Relaxed structures: Fm-3m AgCl(110) on P42/mnm SnO2(110)

3 cells of AgCl(110) on 3 of SnO2(110), with [1-1-2] along [1-10]; the film is strained by +0.9% and −0.3% in the plane and −0.5% along its normal. The learned potential PET-MAD placed the film on the substrate, for up to three pairs of terminations. DFT then relaxed up to 6 Å on each side of the interface, with the rest of the substrate held and the rest of the film rigid, and the same atoms of each slab alone.

The interface (36 Ag, 36 Cl, 72 O and 36 Sn atoms), relaxed in r2SCAN+rVV10:
180
Lattice="0 6.7203 0 -9.6145 0 0 0 0 56" pbc="T T F"
O -6.411 0 6.595
O -3.206 0 6.595
O -0.001 0 6.595
O -8.012 2.111 7.769
O -4.807 2.111 7.769
O -1.602 2.111 7.769
O -8.013 4.6 7.766
O -4.808 4.6 7.766
O -1.603 4.6 7.766
Sn -8.012 6.716 7.761
Sn -4.808 6.716 7.761
Sn -1.603 6.716 7.761
Sn -6.411 3.356 8.031
Sn -3.206 3.356 8.031
Sn -0.001 3.356 8.031
O -9.613 6.716 9.208
O -6.408 6.716 9.208
O -3.203 6.716 9.208
O -6.41 3.359 10.024
O -3.205 3.359 10.024
O -0.001 3.359 10.024
O -8.012 1.313 11.302
O -4.807 1.313 11.302
O -1.602 1.313 11.302
Sn -8.012 3.358 11.344
Sn -4.808 3.358 11.344
Sn -1.603 3.358 11.344
O -8.012 5.403 11.303
O -4.807 5.403 11.303
O -1.603 5.403 11.303
Sn -6.41 6.718 11.255
Sn -3.205 6.718 11.255
Sn 0 6.718 11.255
O -6.41 3.36 12.601
O -3.205 3.36 12.601
O 0 3.36 12.601
O -6.41 0 13.349
O -3.205 0 13.349
O 0 0 13.349
Sn -8.012 0 14.655
Sn -4.807 0 14.655
Sn -1.602 0 14.655
O -8.012 2.054 14.655
O -4.807 2.054 14.655
O -1.602 2.054 14.655
Sn -6.41 3.36 14.655
Sn -3.205 3.36 14.655
Sn 0 3.36 14.655
O -8.012 4.666 14.655
O -4.807 4.666 14.655
O -1.602 4.666 14.655
O -6.41 0 15.961
O -3.205 0 15.961
O 0 0 15.961
O -6.41 3.36 16.709
O -3.205 3.36 16.709
O 0 3.36 16.709
Sn -6.41 0 18.015
Sn -3.205 0 18.015
Sn 0 0 18.015
O -8.012 1.306 18.015
O -4.807 1.306 18.015
O -1.602 1.306 18.015
Sn -8.012 3.36 18.015
Sn -4.807 3.36 18.015
Sn -1.602 3.36 18.015
O -8.012 5.414 18.015
O -4.807 5.414 18.015
O -1.602 5.414 18.015
O -6.41 3.36 19.321
O -3.205 3.36 19.321
O 0 3.36 19.321
O -6.41 0 20.069
O -3.205 0 20.069
O 0 0 20.069
O -4.811 4.666 21.342
O -1.596 4.667 21.349
Sn -4.82 6.714 21.34
Sn -1.589 6.716 21.339
O -8.014 2.044 21.387
O -4.805 2.045 21.383
O -1.604 2.047 21.381
Sn -6.408 3.358 21.379
Sn -3.204 3.365 21.382
Sn -0.003 3.357 21.39
O -8.015 4.664 21.363
Sn -8.012 6.713 21.391
O -3.203 6.678 22.613
O -6.399 6.684 22.697
O -0.012 6.693 22.699
O -6.403 3.399 23.417
O -3.204 3.429 23.421
O -0.014 3.39 23.442
Sn -3.203 -0.001 24.587
O -7.993 1.3 24.719
O -4.783 1.271 24.707
O -1.638 1.292 24.686
Sn 0 0.042 24.755
Sn -8.003 3.369 24.774
Sn -4.813 3.353 24.778
Sn -1.619 3.371 24.801
O -4.763 5.44 24.837
O -8.024 5.455 24.848
Sn -6.402 6.719 24.757
O -1.631 5.46 24.881
O -3.23 3.213 26.009
O -9.608 3.338 26.03
O -6.41 3.349 26.023
Cl -0.19 0.324 27.245
Cl -6.169 0.11 27.276
Ag -3.218 2.056 27.84
Ag -9.296 4.311 27.895
Ag -6.319 4.421 28.043
Cl -2.462 4.586 28.555
Ag -8.168 1.684 28.695
Cl -6.035 2.652 29.772
Cl -2.745 0.9 29.935
Ag -0.976 2.984 30.027
Cl -8.647 5.314 29.985
Ag -4.35 5.202 30.056
Cl -9.056 1.724 31.668
Ag -1.026 6.213 31.657
Cl -5.807 6.225 31.825
Ag -4.294 1.809 31.851
Ag -7.394 3.924 31.871
Cl -2.585 4.043 31.977
Ag -7.42 0.633 33.757
Cl -2.612 0.633 33.757
Cl -5.817 2.873 33.757
Ag -1.01 2.873 33.757
Cl -9.022 5.113 33.757
Ag -4.215 5.113 33.757
Cl -9.022 1.753 35.693
Ag -4.215 1.753 35.693
Ag -7.42 3.993 35.693
Cl -2.612 3.993 35.693
Cl -5.817 6.233 35.693
Ag -1.01 6.233 35.693
Ag -7.42 0.633 37.629
Cl -2.612 0.633 37.629
Cl -5.817 2.873 37.629
Ag -1.01 2.873 37.629
Cl -9.022 5.113 37.629
Ag -4.215 5.113 37.629
Cl -9.022 1.753 39.565
Ag -4.215 1.753 39.565
Ag -7.42 3.993 39.565
Cl -2.612 3.993 39.565
Cl -5.817 6.233 39.565
Ag -1.01 6.233 39.565
Ag -7.42 0.633 41.501
Cl -2.612 0.633 41.501
Cl -5.817 2.873 41.501
Ag -1.01 2.873 41.501
Cl -9.022 5.113 41.501
Ag -4.215 5.113 41.501
Cl -9.022 1.753 43.438
Ag -4.215 1.753 43.438
Ag -7.42 3.993 43.438
Cl -2.612 3.993 43.438
Cl -5.817 6.233 43.438
Ag -1.01 6.233 43.438
Ag -7.422 0.626 45.329
Ag -1.012 2.866 45.329
Ag -4.217 5.106 45.329
Cl -2.609 0.634 45.414
Cl -5.814 2.874 45.414
Cl -9.019 5.114 45.414
Cl -9.01 1.766 47.26
Cl -2.6 4.006 47.26
Cl -5.805 6.246 47.26
Ag -4.2 1.765 47.49
Ag -7.404 4.005 47.49
Ag -0.995 6.245 47.49
Ag -7.403 0.651 49.044
Ag -0.993 2.891 49.044
Ag -4.198 5.131 49.044
Cl -2.596 0.648 49.368
Cl -5.801 2.888 49.368
Cl -9.005 5.128 49.368

The strained slab of Fm-3m AgCl(110) alone (36 Ag and 36 Cl atoms), relaxed in r2SCAN+rVV10:
72
Lattice="0 6.7203 0 -9.6145 0 0 0 0 35.84" pbc="T T F"
Cl -8.999 1.607 6.9
Cl -6.392 5.629 7.261
Cl -1.943 4.272 7.429
Ag -7.847 3.65 7.736
Ag -0.721 6.448 7.859
Ag -3.666 3.571 9.035
Ag -7.64 0.592 9.086
Ag -4.862 6.213 9.082
Ag -0.684 2.696 9.19
Cl -2.667 0.697 9.495
Cl -5.933 2.621 9.531
Cl -8.961 5.084 9.816
Cl -9.085 1.692 11.335
Ag -4.228 1.713 11.549
Cl -2.626 3.953 11.516
Cl -5.829 6.179 11.549
Ag -1.113 6.201 11.505
Ag -7.366 3.884 11.556
Ag -7.44 0.582 13.442
Cl -2.633 0.582 13.442
Cl -5.838 2.822 13.442
Ag -1.03 2.822 13.442
Cl -9.043 5.062 13.442
Ag -4.235 5.062 13.442
Cl -9.043 1.702 15.378
Ag -4.235 1.702 15.378
Ag -7.44 3.942 15.378
Cl -2.633 3.942 15.378
Cl -5.838 6.182 15.378
Ag -1.03 6.182 15.378
Ag -7.44 0.582 17.314
Cl -2.633 0.582 17.314
Cl -5.838 2.822 17.314
Ag -1.03 2.822 17.314
Cl -9.043 5.062 17.314
Ag -4.235 5.062 17.314
Cl -9.043 1.702 19.25
Ag -4.235 1.702 19.25
Ag -7.44 3.942 19.25
Cl -2.633 3.942 19.25
Cl -5.838 6.182 19.25
Ag -1.03 6.182 19.25
Ag -7.44 0.582 21.187
Cl -2.633 0.582 21.187
Cl -5.838 2.822 21.187
Ag -1.03 2.822 21.187
Cl -9.043 5.062 21.187
Ag -4.235 5.062 21.187
Cl -9.043 1.702 23.123
Ag -4.235 1.702 23.123
Ag -7.44 3.942 23.123
Cl -2.633 3.942 23.123
Cl -5.838 6.182 23.123
Ag -1.03 6.182 23.123
Ag -7.442 0.574 25.014
Ag -1.033 2.814 25.014
Ag -4.238 5.054 25.014
Cl -2.629 0.582 25.1
Cl -5.834 2.822 25.1
Cl -9.039 5.062 25.1
Cl -9.03 1.714 26.945
Cl -2.62 3.955 26.945
Cl -5.825 6.195 26.945
Ag -4.22 1.713 27.176
Ag -7.425 3.953 27.176
Ag -1.015 6.193 27.176
Ag -7.423 0.599 28.73
Ag -1.014 2.839 28.73
Ag -4.219 5.079 28.73
Cl -2.616 0.596 29.053
Cl -5.821 2.836 29.053
Cl -9.026 5.076 29.053
